Relaxed structures from a DFT study of these cases:
- Mo(CO)6 adsorbed on 4H-SiC(0001), with one OH on each top Si atom
- the reaction Mo(CO)6 → Mo(CO)5* + CO on 4H-SiC(0001), with one OH on each top Si atom

They can include metastable forms and reference structures, such as a clean host or a free molecule. Learned potentials proposed many of the starting structures, and made any amorphous part.

A slab (C54H24MoO18Si48), relaxed in r2SCAN+rVV10 with the first 36 atoms held:
145
Lattice="10.6518 0 0 -5.3259 9.2248 0 0 0 32.5" pbc="T T F"
H 0 0 6
H 5.326 0 6
H 2.663 1.538 6
H 7.989 1.538 6
H 0 3.075 6
H 5.326 3.075 6
H -2.663 4.613 6
H 2.663 4.613 6
H 0 6.15 6
H 5.326 6.15 6
H -2.663 7.688 6
H 2.663 7.688 6
C 0 0 7.098
C 5.326 0 7.098
C 2.663 1.537 7.098
C 7.989 1.537 7.098
C 0 3.075 7.098
C 5.326 3.075 7.098
C -2.663 4.612 7.098
C 2.663 4.612 7.098
C 0 6.15 7.098
C 5.326 6.15 7.098
C -2.663 7.687 7.098
C 2.663 7.687 7.098
Si 3.551 0 7.729
Si 8.876 0 7.729
Si 0.888 1.537 7.729
Si 6.214 1.537 7.729
Si -1.775 3.075 7.729
Si 3.551 3.075 7.729
Si 0.888 4.612 7.729
Si 6.214 4.612 7.729
Si -1.775 6.15 7.729
Si 3.551 6.15 7.729
Si -4.438 7.687 7.729
Si 0.888 7.687 7.729
C 3.551 0.001 9.617
C 8.877 0.001 9.617
C 0.888 1.536 9.617
C 6.214 1.536 9.617
C -1.775 3.076 9.617
C 3.551 3.076 9.617
C 0.888 4.611 9.617
C 6.214 4.611 9.617
C -1.775 6.151 9.617
C 3.551 6.151 9.617
C -4.438 7.686 9.617
C 0.888 7.686 9.617
Si 2.663 1.539 10.246
Si 7.99 1.539 10.246
Si 0.001 3.073 10.247
Si 5.327 3.073 10.245
Si -2.662 4.614 10.246
Si 2.663 4.614 10.246
Si 0.001 6.148 10.246
Si 5.326 6.148 10.246
Si -2.662 7.689 10.246
Si 2.664 7.689 10.246
Si -5.325 9.223 10.247
Si 0.001 9.223 10.246
C 2.664 1.542 12.129
C 7.99 1.542 12.129
C 0.001 3.07 12.13
C 5.327 3.07 12.128
C -2.662 4.617 12.129
C 2.663 4.617 12.129
C 0.001 6.145 12.129
C 5.326 6.145 12.129
C -2.662 7.692 12.129
C 2.664 7.691 12.129
C 0.001 9.22 12.128
C 5.327 9.22 12.13
Si 1.776 0.007 12.765
Si 7.102 0.006 12.764
Si 4.439 1.531 12.763
Si 9.765 1.531 12.766
Si 1.776 3.081 12.765
Si 7.102 3.081 12.762
Si -0.887 4.606 12.765
Si 4.439 4.605 12.762
Si -3.55 6.157 12.763
Si 1.776 6.156 12.764
Si -0.886 7.681 12.764
Si 4.439 7.681 12.765
C 1.782 0.018 14.656
C 7.108 0.016 14.654
C 4.445 1.52 14.654
C 9.771 1.521 14.658
C 1.781 3.092 14.657
C 7.109 3.092 14.653
C -0.882 4.596 14.658
C 4.445 4.594 14.653
C -3.545 6.168 14.655
C 1.782 6.166 14.656
C -0.88 7.67 14.654
C 4.445 7.67 14.657
Si 2.677 1.557 15.267
Si 8.002 1.556 15.263
Si 0.013 3.055 15.269
Si 5.341 3.054 15.261
Si -2.652 4.633 15.261
Si 2.677 4.631 15.263
Si 0.013 6.131 15.266
Si 5.338 6.129 15.262
Si -2.648 7.708 15.264
Si 2.676 7.707 15.266
Si -5.312 9.205 15.267
Si 0.014 9.205 15.264
O 2.791 1.632 16.914
O 8.097 1.63 16.911
O 0.128 2.99 16.916
O 5.45 2.978 16.91
O -2.569 4.718 16.912
O 2.793 4.711 16.911
O 5.429 6.04 16.914
O 0.114 6.055 16.915
O -2.534 7.78 16.911
O 2.776 7.783 16.915
O -5.2 9.131 16.913
O 0.117 9.129 16.913
H 1.996 1.991 17.338
H 7.293 1.991 17.315
H 4.645 2.632 17.327
H 1.989 5.053 17.333
H 7.271 5.09 17.296
H -0.688 5.693 17.323
H 4.618 5.671 17.302
H -3.325 8.14 17.343
H 1.976 8.152 17.322
H -0.686 8.769 17.322
H 4.656 8.775 17.338
H -0.667 2.655 17.357
O -1.76 3.246 19.479
O -4.052 7.447 19.483
O 4.19 3.473 19.561
C 8.066 3.799 20.04
C 6.625 6.452 20.042
C 5.085 3.928 20.103
Mo 6.634 4.741 21.185
C -2.512 5.562 22.313
C 6.604 3.093 22.409
C 5.249 5.634 22.405
O -1.679 6.027 22.94
O 6.577 2.182 23.095
O 4.479 6.129 23.086

A slab (C54H24MoO18Si48), relaxed in r2SCAN+rVV10 with the first 36 atoms held:
145
Lattice="10.6518 0 0 -5.3259 9.2248 0 0 0 32.5" pbc="T T F"
H 0 0 6
H 5.326 0 6
H 2.663 1.538 6
H 7.989 1.538 6
H 0 3.075 6
H 5.326 3.075 6
H -2.663 4.613 6
H 2.663 4.613 6
H 0 6.15 6
H 5.326 6.15 6
H -2.663 7.688 6
H 2.663 7.688 6
C 0 0 7.098
C 5.326 0 7.098
C 2.663 1.537 7.098
C 7.989 1.537 7.098
C 0 3.075 7.098
C 5.326 3.075 7.098
C -2.663 4.612 7.098
C 2.663 4.612 7.098
C 0 6.15 7.098
C 5.326 6.15 7.098
C -2.663 7.687 7.098
C 2.663 7.687 7.098
Si 3.551 0 7.729
Si 8.876 0 7.729
Si 0.888 1.537 7.729
Si 6.214 1.537 7.729
Si -1.775 3.075 7.729
Si 3.551 3.075 7.729
Si 0.888 4.612 7.729
Si 6.214 4.612 7.729
Si -1.775 6.15 7.729
Si 3.551 6.15 7.729
Si -4.438 7.687 7.729
Si 0.888 7.687 7.729
C 3.551 0.001 9.617
C 8.877 0.001 9.617
C 0.888 1.536 9.617
C 6.214 1.536 9.617
C -1.775 3.076 9.617
C 3.551 3.076 9.617
C 0.888 4.611 9.617
C 6.214 4.611 9.617
C -1.775 6.151 9.617
C 3.551 6.151 9.617
C -4.438 7.686 9.617
C 0.888 7.686 9.617
Si 2.663 1.539 10.246
Si 7.989 1.539 10.246
Si 0 3.073 10.245
Si 5.326 3.073 10.246
Si -2.663 4.614 10.246
Si 2.664 4.614 10.246
Si 0 6.148 10.246
Si 5.326 6.148 10.247
Si -2.663 7.689 10.247
Si 2.664 7.689 10.246
Si -5.325 9.223 10.246
Si 0 9.223 10.246
C 2.664 1.541 12.129
C 7.989 1.542 12.128
C 0 3.07 12.128
C 5.326 3.07 12.13
C -2.662 4.618 12.13
C 2.664 4.617 12.128
C 0 6.145 12.129
C 5.327 6.145 12.131
C -2.662 7.692 12.13
C 2.664 7.692 12.129
C 0.001 9.22 12.129
C 5.327 9.219 12.13
Si 1.776 0.006 12.766
Si 7.102 0.007 12.764
Si 4.439 1.53 12.764
Si 9.764 1.53 12.762
Si 1.776 3.081 12.761
Si 7.103 3.082 12.763
Si -0.887 4.606 12.764
Si 4.439 4.606 12.765
Si -3.55 6.157 12.767
Si 1.776 6.157 12.762
Si -0.887 7.68 12.765
Si 4.439 7.68 12.765
C 1.781 0.018 14.659
C 7.107 0.018 14.657
C 4.445 1.52 14.655
C 9.77 1.52 14.652
C 1.781 3.092 14.651
C 7.109 3.092 14.653
C -0.881 4.595 14.656
C 4.443 4.594 14.659
C -3.545 6.168 14.659
C 1.781 6.168 14.652
C -0.882 7.67 14.656
C 4.444 7.669 14.657
Si 2.677 1.56 15.263
Si 8.002 1.558 15.264
Si 0.014 3.053 15.259
Si 5.341 3.054 15.261
Si -2.65 4.632 15.267
Si 2.672 4.632 15.262
Si 0.013 6.13 15.264
Si 5.338 6.129 15.27
Si -2.65 7.708 15.269
Si 2.675 7.707 15.265
Si -5.315 9.205 15.265
Si 0.012 9.204 15.266
O 8.106 1.638 16.913
O 2.771 1.657 16.913
O 0.119 2.965 16.908
O 5.458 2.976 16.908
O -2.542 4.702 16.913
O 2.747 4.711 16.913
O 0.13 6.054 16.912
O 5.446 6.053 16.918
O -2.528 7.786 16.915
O 2.772 7.781 16.914
O -5.222 9.133 16.912
O 0.108 9.126 16.916
H 1.966 2.043 17.296
H 7.312 2.021 17.319
H -0.689 2.609 17.312
H 4.659 2.625 17.33
H 1.956 5.131 17.291
H 7.316 5.066 17.334
H -0.653 5.677 17.343
H 4.666 5.668 17.345
H 1.974 8.158 17.32
H -0.686 8.736 17.316
H 4.64 8.747 17.321
H -3.31 8.153 17.356
O 1.808 0.132 19.48
O 4.281 4.099 19.497
O -0.337 4.433 19.509
C 1.82 1.126 20.04
C 3.409 3.635 20.07
C 0.467 3.837 20.057
Mo 1.873 2.839 21.182
C 0.342 2.077 22.317
C 3.245 1.907 22.389
C 1.955 4.478 22.413
O -0.516 1.66 22.943
O 4.005 1.393 23.067
O 2.001 5.384 23.105

A slab (C54H24MoO18Si48), relaxed in r2SCAN+rVV10 with the first 36 atoms held:
145
Lattice="10.6518 0 0 -5.3259 9.2248 0 0 0 32.5" pbc="T T F"
H 0 0 6
H 5.326 0 6
H 2.663 1.538 6
H 7.989 1.538 6
H 0 3.075 6
H 5.326 3.075 6
H -2.663 4.613 6
H 2.663 4.613 6
H 0 6.15 6
H 5.326 6.15 6
H -2.663 7.688 6
H 2.663 7.688 6
C 0 0 7.098
C 5.326 0 7.098
C 2.663 1.537 7.098
C 7.989 1.537 7.098
C 0 3.075 7.098
C 5.326 3.075 7.098
C -2.663 4.612 7.098
C 2.663 4.612 7.098
C 0 6.15 7.098
C 5.326 6.15 7.098
C -2.663 7.687 7.098
C 2.663 7.687 7.098
Si 3.551 0 7.729
Si 8.876 0 7.729
Si 0.888 1.537 7.729
Si 6.214 1.537 7.729
Si -1.775 3.075 7.729
Si 3.551 3.075 7.729
Si 0.888 4.612 7.729
Si 6.214 4.612 7.729
Si -1.775 6.15 7.729
Si 3.551 6.15 7.729
Si -4.438 7.687 7.729
Si 0.888 7.687 7.729
C 3.551 0.001 9.617
C 8.877 0.001 9.617
C 0.888 1.536 9.617
C 6.214 1.536 9.617
C -1.775 3.076 9.617
C 3.551 3.076 9.617
C 0.888 4.611 9.617
C 6.214 4.611 9.617
C -1.775 6.151 9.617
C 3.551 6.151 9.617
C -4.438 7.686 9.617
C 0.888 7.686 9.617
Si 2.664 1.539 10.246
Si 7.989 1.539 10.246
Si 0 3.073 10.245
Si 5.326 3.073 10.246
Si -2.663 4.614 10.246
Si 2.663 4.614 10.246
Si 0 6.149 10.246
Si 5.327 6.148 10.246
Si -2.662 7.688 10.247
Si 2.663 7.689 10.246
Si -5.325 9.223 10.245
Si 0 9.223 10.247
C 2.664 1.542 12.129
C 7.989 1.542 12.129
C 0.001 3.07 12.128
C 5.327 3.07 12.129
C -2.662 4.617 12.129
C 2.664 4.617 12.129
C 0.001 6.146 12.13
C 5.327 6.145 12.129
C -2.662 7.691 12.13
C 2.664 7.692 12.129
C 0 9.22 12.131
C 5.327 9.22 12.128
Si 1.777 0.006 12.763
Si 7.102 0.006 12.764
Si 4.439 1.531 12.765
Si 9.765 1.531 12.763
Si 1.776 3.082 12.763
Si 7.102 3.081 12.764
Si -0.886 4.606 12.763
Si 4.439 4.606 12.764
Si -3.55 6.155 12.765
Si 1.776 6.157 12.764
Si -0.887 7.681 12.767
Si 4.439 7.681 12.763
C 1.783 0.016 14.654
C 7.107 0.016 14.655
C 4.444 1.521 14.657
C 9.771 1.521 14.654
C 1.781 3.092 14.654
C 7.107 3.091 14.656
C -0.88 4.596 14.653
C 4.444 4.596 14.656
C -3.545 6.165 14.658
C 1.782 6.167 14.656
C -0.882 7.671 14.662
C 4.445 7.671 14.653
Si 2.675 1.558 15.262
Si 8.002 1.556 15.264
Si 0.013 3.056 15.263
Si 5.339 3.056 15.266
Si -2.648 4.63 15.264
Si 2.676 4.632 15.264
Si 0.014 6.129 15.266
Si 5.337 6.132 15.266
Si -2.652 7.705 15.268
Si 2.677 7.708 15.265
Si -5.311 9.206 15.259
Si 0.014 9.207 15.268
O 2.773 1.638 16.91
O 8.115 1.626 16.912
O 0.116 2.976 16.913
O 5.445 2.986 16.915
O -2.519 4.694 16.909
O 2.774 4.708 16.914
O 0.117 6.044 16.915
O 5.424 6.061 16.915
O -2.577 7.782 16.919
O 2.783 7.784 16.913
O -5.204 9.131 16.908
O 0.135 9.146 16.914
H 1.976 2.017 17.313
H 7.313 1.97 17.336
H -0.689 2.616 17.32
H 4.649 2.623 17.333
H 1.976 5.084 17.318
H -0.681 5.666 17.318
H 4.627 5.677 17.313
H -3.389 8.159 17.297
H 1.996 8.169 17.329
H 4.633 8.803 17.322
H 7.33 4.993 17.362
H -0.67 8.85 17.364
O 3.613 0.129 19.511
O 6.784 5.246 19.55
O 4.199 9.059 19.621
C 6.749 6.224 20.139
C -2.544 8.844 20.105
C 5.111 8.663 20.181
Mo -3.964 7.93 21.281
C -2.445 7.172 22.434
C 1.304 0.387 22.461
C 5.335 7.016 22.523
O 1.275 1.319 23.117
O -1.608 6.743 23.08
O 4.591 6.502 23.22

A slab (C54H24MoO18Si48), relaxed in r2SCAN+rVV10 with the first 36 atoms held:
145
Lattice="10.6518 0 0 -5.3259 9.2248 0 0 0 32.5" pbc="T T F"
H 0 0 6
H 5.326 0 6
H 2.663 1.538 6
H 7.989 1.538 6
H 0 3.075 6
H 5.326 3.075 6
H -2.663 4.613 6
H 2.663 4.613 6
H 0 6.15 6
H 5.326 6.15 6
H -2.663 7.688 6
H 2.663 7.688 6
C 0 0 7.098
C 5.326 0 7.098
C 2.663 1.537 7.098
C 7.989 1.537 7.098
C 0 3.075 7.098
C 5.326 3.075 7.098
C -2.663 4.612 7.098
C 2.663 4.612 7.098
C 0 6.15 7.098
C 5.326 6.15 7.098
C -2.663 7.687 7.098
C 2.663 7.687 7.098
Si 3.551 0 7.729
Si 8.876 0 7.729
Si 0.888 1.537 7.729
Si 6.214 1.537 7.729
Si -1.775 3.075 7.729
Si 3.551 3.075 7.729
Si 0.888 4.612 7.729
Si 6.214 4.612 7.729
Si -1.775 6.15 7.729
Si 3.551 6.15 7.729
Si -4.438 7.687 7.729
Si 0.888 7.687 7.729
C 3.551 0.001 9.617
C 8.877 0.001 9.617
C 0.888 1.536 9.617
C 6.214 1.536 9.617
C -1.775 3.076 9.617
C 3.551 3.076 9.617
C 0.888 4.611 9.617
C 6.214 4.611 9.617
C -1.775 6.151 9.617
C 3.551 6.151 9.617
C -4.438 7.686 9.617
C 0.888 7.686 9.617
Si 2.664 1.539 10.246
Si 7.989 1.539 10.246
Si 0 3.073 10.246
Si 5.326 3.073 10.247
Si -2.663 4.614 10.246
Si 2.664 4.614 10.246
Si 0 6.148 10.245
Si 5.326 6.148 10.247
Si -2.663 7.689 10.246
Si 2.663 7.689 10.246
Si -5.326 9.223 10.246
Si 0 9.223 10.246
C 2.664 1.541 12.129
C 7.99 1.542 12.129
C 0.001 3.07 12.128
C 5.327 3.07 12.13
C -2.662 4.617 12.129
C 2.664 4.616 12.129
C 0.001 6.145 12.128
C 5.326 6.145 12.13
C -2.663 7.691 12.129
C 2.663 7.692 12.129
C 0 9.22 12.129
C 5.326 9.22 12.129
Si 1.776 0.006 12.764
Si 7.101 0.007 12.763
Si 4.439 1.531 12.765
Si 9.765 1.531 12.763
Si 1.776 3.081 12.763
Si 7.102 3.082 12.765
Si -0.887 4.606 12.763
Si 4.439 4.606 12.766
Si -3.55 6.156 12.765
Si 1.776 6.156 12.762
Si -0.887 7.68 12.762
Si 4.439 7.681 12.765
C 1.781 0.016 14.656
C 7.106 0.018 14.655
C 4.444 1.52 14.658
C 9.771 1.52 14.654
C 1.782 3.091 14.654
C 7.108 3.092 14.656
C -0.881 4.595 14.654
C 4.445 4.595 14.658
C -3.545 6.167 14.657
C 1.782 6.166 14.653
C -0.881 7.669 14.653
C 4.443 7.67 14.658
Si 2.675 1.557 15.266
Si 8.003 1.558 15.264
Si 0.014 3.055 15.264
Si 5.34 3.055 15.267
Si -2.649 4.632 15.267
Si 2.676 4.631 15.263
Si 0.015 6.129 15.261
Si 5.339 6.13 15.269
Si -2.65 7.706 15.263
Si 2.674 7.707 15.261
Si -5.313 9.206 15.266
Si 0.012 9.204 15.263
O 2.775 1.633 16.915
O 8.118 1.631 16.911
O 0.117 2.979 16.913
O 5.451 2.981 16.913
O -2.536 4.707 16.913
O 2.77 4.704 16.911
O 0.124 6.052 16.91
O 5.454 6.066 16.915
O -2.535 7.786 16.911
O 2.756 7.793 16.913
O -5.213 9.13 16.915
O 0.103 9.115 16.915
H 1.976 2.004 17.321
H 7.328 1.993 17.343
H -0.686 2.616 17.32
H 4.655 2.624 17.337
H 1.966 5.066 17.314
H 7.321 5.069 17.337
H -0.682 5.706 17.327
H -3.337 8.13 17.332
H 1.944 8.165 17.296
H -0.708 8.745 17.302
H 4.638 8.766 17.323
H 4.66 5.729 17.358
O 6.64 1.305 19.495
O 3.576 6.308 19.473
O -1.13 6.561 19.564
C 6.656 0.307 20.049
C 2.751 6.867 20.029
C -0.231 7.014 20.102
Mo 1.329 7.812 21.181
C 2.854 8.595 22.31
C 1.299 6.153 22.386
C -0.037 8.705 22.424
O 3.703 9.024 22.94
O 1.279 5.234 23.063
O -0.793 9.198 23.122

A slab (C54H24MoO18Si48), relaxed in r2SCAN+rVV10 with the first 36 atoms held:
145
Lattice="10.6518 0 0 -5.3259 9.2248 0 0 0 32.5" pbc="T T F"
H 0 0 6
H 5.326 0 6
H 2.663 1.538 6
H 7.989 1.538 6
H 0 3.075 6
H 5.326 3.075 6
H -2.663 4.613 6
H 2.663 4.613 6
H 0 6.15 6
H 5.326 6.15 6
H -2.663 7.688 6
H 2.663 7.688 6
C 0 0 7.098
C 5.326 0 7.098
C 2.663 1.537 7.098
C 7.989 1.537 7.098
C 0 3.075 7.098
C 5.326 3.075 7.098
C -2.663 4.612 7.098
C 2.663 4.612 7.098
C 0 6.15 7.098
C 5.326 6.15 7.098
C -2.663 7.687 7.098
C 2.663 7.687 7.098
Si 3.551 0 7.729
Si 8.876 0 7.729
Si 0.888 1.537 7.729
Si 6.214 1.537 7.729
Si -1.775 3.075 7.729
Si 3.551 3.075 7.729
Si 0.888 4.612 7.729
Si 6.214 4.612 7.729
Si -1.775 6.15 7.729
Si 3.551 6.15 7.729
Si -4.438 7.687 7.729
Si 0.888 7.687 7.729
C 3.551 0.001 9.617
C 8.877 0.001 9.617
C 0.888 1.536 9.617
C 6.214 1.536 9.617
C -1.775 3.076 9.617
C 3.551 3.076 9.617
C 0.888 4.611 9.617
C 6.214 4.611 9.617
C -1.775 6.151 9.617
C 3.551 6.151 9.617
C -4.438 7.686 9.617
C 0.888 7.686 9.617
Si 2.663 1.539 10.247
Si 7.989 1.539 10.246
Si 0.001 3.073 10.246
Si 5.326 3.073 10.246
Si -2.663 4.614 10.245
Si 2.663 4.614 10.246
Si 0 6.148 10.246
Si 5.326 6.148 10.246
Si -2.662 7.689 10.246
Si 2.663 7.689 10.246
Si -5.325 9.223 10.246
Si 0 9.223 10.247
C 2.664 1.542 12.131
C 7.989 1.542 12.129
C 0.001 3.07 12.128
C 5.327 3.069 12.13
C -2.663 4.617 12.128
C 2.663 4.616 12.13
C 0.001 6.146 12.129
C 5.326 6.145 12.128
C -2.662 7.692 12.13
C 2.664 7.692 12.129
C 0 9.22 12.13
C 5.327 9.219 12.129
Si 1.776 0.007 12.766
Si 7.102 0.006 12.765
Si 4.439 1.53 12.767
Si 9.765 1.53 12.762
Si 1.775 3.081 12.766
Si 7.102 3.081 12.764
Si -0.887 4.606 12.761
Si 4.439 4.605 12.763
Si -3.55 6.156 12.762
Si 1.776 6.157 12.763
Si -0.887 7.681 12.766
Si 4.439 7.68 12.764
C 1.781 0.018 14.658
C 7.107 0.017 14.656
C 4.444 1.519 14.659
C 9.77 1.519 14.652
C 1.78 3.092 14.659
C 7.108 3.092 14.657
C -0.882 4.595 14.65
C 4.445 4.594 14.654
C -3.545 6.167 14.653
C 1.782 6.167 14.655
C -0.882 7.669 14.659
C 4.444 7.669 14.657
Si 2.675 1.558 15.271
Si 8.002 1.557 15.264
Si 0.009 3.055 15.262
Si 5.339 3.055 15.267
Si -2.649 4.634 15.259
Si 2.678 4.633 15.262
Si 0.014 6.127 15.262
Si 5.339 6.129 15.264
Si -2.652 7.707 15.266
Si 2.675 7.707 15.266
Si -5.314 9.205 15.265
Si 0.013 9.203 15.269
O 2.786 1.634 16.918
O 8.119 1.632 16.912
O 0.082 2.976 16.913
O 5.447 2.985 16.914
O -2.543 4.721 16.909
O 2.79 4.713 16.909
O 0.11 6.029 16.912
O 5.443 6.049 16.913
O -2.557 7.779 16.913
O 2.771 7.785 16.916
O -5.217 9.13 16.914
O 0.134 9.124 16.916
H 2.007 2.019 17.348
H 7.337 2.008 17.344
H -0.71 2.556 17.289
H 4.653 2.618 17.334
H 1.992 5.072 17.325
H 7.301 5.076 17.313
H -0.695 5.644 17.296
H 4.649 5.667 17.32
H -3.347 8.163 17.323
H 1.977 8.174 17.316
H 4.637 8.754 17.32
H -0.649 8.757 17.355
O 7.658 3.242 19.505
O 1.654 3.47 19.491
O -0.818 7.497 19.495
C -0.793 6.498 20.045
C -2.173 3.814 20.054
C 0.783 3.952 20.05
Mo -0.734 4.773 21.172
C -0.662 3.124 22.388
C -2.223 5.547 22.353
C 0.678 5.664 22.363
O -3.051 5.97 23.015
O 1.465 6.149 23.033
O -0.619 2.214 23.074

A slab (C54H24MoO18Si48), relaxed in r2SCAN+rVV10 with the first 36 atoms held:
145
Lattice="10.6518 0 0 -5.3259 9.2248 0 0 0 32.5" pbc="T T F"
H 0 0 6
H 5.326 0 6
H 2.663 1.538 6
H 7.989 1.538 6
H 0 3.075 6
H 5.326 3.075 6
H -2.663 4.613 6
H 2.663 4.613 6
H 0 6.15 6
H 5.326 6.15 6
H -2.663 7.688 6
H 2.663 7.688 6
C 0 0 7.098
C 5.326 0 7.098
C 2.663 1.537 7.098
C 7.989 1.537 7.098
C 0 3.075 7.098
C 5.326 3.075 7.098
C -2.663 4.612 7.098
C 2.663 4.612 7.098
C 0 6.15 7.098
C 5.326 6.15 7.098
C -2.663 7.687 7.098
C 2.663 7.687 7.098
Si 3.551 0 7.729
Si 8.876 0 7.729
Si 0.888 1.537 7.729
Si 6.214 1.537 7.729
Si -1.775 3.075 7.729
Si 3.551 3.075 7.729
Si 0.888 4.612 7.729
Si 6.214 4.612 7.729
Si -1.775 6.15 7.729
Si 3.551 6.15 7.729
Si -4.438 7.687 7.729
Si 0.888 7.687 7.729
C 3.551 0.001 9.617
C 8.877 0.001 9.617
C 0.888 1.536 9.617
C 6.214 1.536 9.617
C -1.775 3.076 9.617
C 3.551 3.076 9.617
C 0.888 4.611 9.617
C 6.214 4.611 9.617
C -1.775 6.151 9.617
C 3.551 6.151 9.617
C -4.438 7.686 9.616
C 0.888 7.686 9.617
Si 2.663 1.539 10.246
Si 7.989 1.539 10.246
Si 0.001 3.073 10.246
Si 5.327 3.073 10.246
Si -2.662 4.614 10.246
Si 2.663 4.614 10.247
Si 0.001 6.148 10.246
Si 5.326 6.148 10.246
Si -2.662 7.689 10.246
Si 2.663 7.689 10.247
Si -5.326 9.223 10.246
Si 0.001 9.223 10.246
C 2.664 1.542 12.13
C 7.99 1.542 12.129
C 0.001 3.071 12.129
C 5.327 3.07 12.129
C -2.662 4.617 12.129
C 2.664 4.617 12.13
C 0.001 6.145 12.129
C 5.327 6.146 12.128
C -2.662 7.692 12.128
C 2.663 7.691 12.131
C 0.001 9.221 12.129
C 5.326 9.22 12.129
Si 1.776 0.007 12.763
Si 7.102 0.006 12.765
Si 4.439 1.531 12.764
Si 9.765 1.531 12.763
Si 1.776 3.081 12.765
Si 7.102 3.081 12.764
Si -0.887 4.606 12.764
Si 4.44 4.606 12.763
Si -3.55 6.156 12.762
Si 1.776 6.156 12.766
Si -0.886 7.682 12.762
Si 4.439 7.681 12.765
C 1.781 0.017 14.654
C 7.108 0.017 14.657
C 4.444 1.521 14.656
C 9.771 1.52 14.653
C 1.781 3.092 14.658
C 7.108 3.091 14.656
C -0.882 4.595 14.656
C 4.446 4.596 14.653
C -3.544 6.167 14.654
C 1.781 6.166 14.66
C -0.881 7.672 14.651
C 4.444 7.67 14.657
Si 2.676 1.556 15.266
Si 8.003 1.556 15.263
Si 0.012 3.055 15.264
Si 5.339 3.056 15.265
Si -2.65 4.632 15.263
Si 2.679 4.631 15.265
Si 0.01 6.132 15.264
Si 5.34 6.13 15.264
Si -2.649 7.708 15.259
Si 2.676 7.706 15.268
Si -5.313 9.205 15.264
Si 0.013 9.205 15.265
O 2.777 1.626 16.915
O 8.123 1.629 16.91
O 0.097 2.973 16.916
O 5.446 2.983 16.911
O -2.558 4.716 16.916
O 2.811 4.695 16.91
O 5.447 6.049 16.914
O 0.089 6.057 16.913
O -2.534 7.778 16.905
O 2.778 7.782 16.916
O -5.212 9.131 16.914
O 0.115 9.125 16.914
H 1.976 1.982 17.33
H 7.337 1.994 17.346
H -0.697 2.567 17.3
H 4.648 2.626 17.331
H 7.279 5.078 17.304
H -0.723 5.69 17.299
H 4.649 5.671 17.32
H -3.322 8.141 17.338
H 1.977 8.147 17.326
H -0.687 8.762 17.322
H 4.641 8.76 17.322
H 2.017 5.002 17.37
O 7.385 2.988 19.49
O 1.145 4.667 19.474
O -2.567 7.513 19.833
C 8.052 3.68 20.105
C 0.187 4.749 20.09
C -2.155 6.571 20.327
Mo -1.463 4.9 21.308
C -0.815 3.242 22.332
C 7.586 5.055 22.58
C -0.374 6.114 22.555
O -0.461 2.318 22.9
O 0.225 6.793 23.25
O 6.694 5.148 23.285
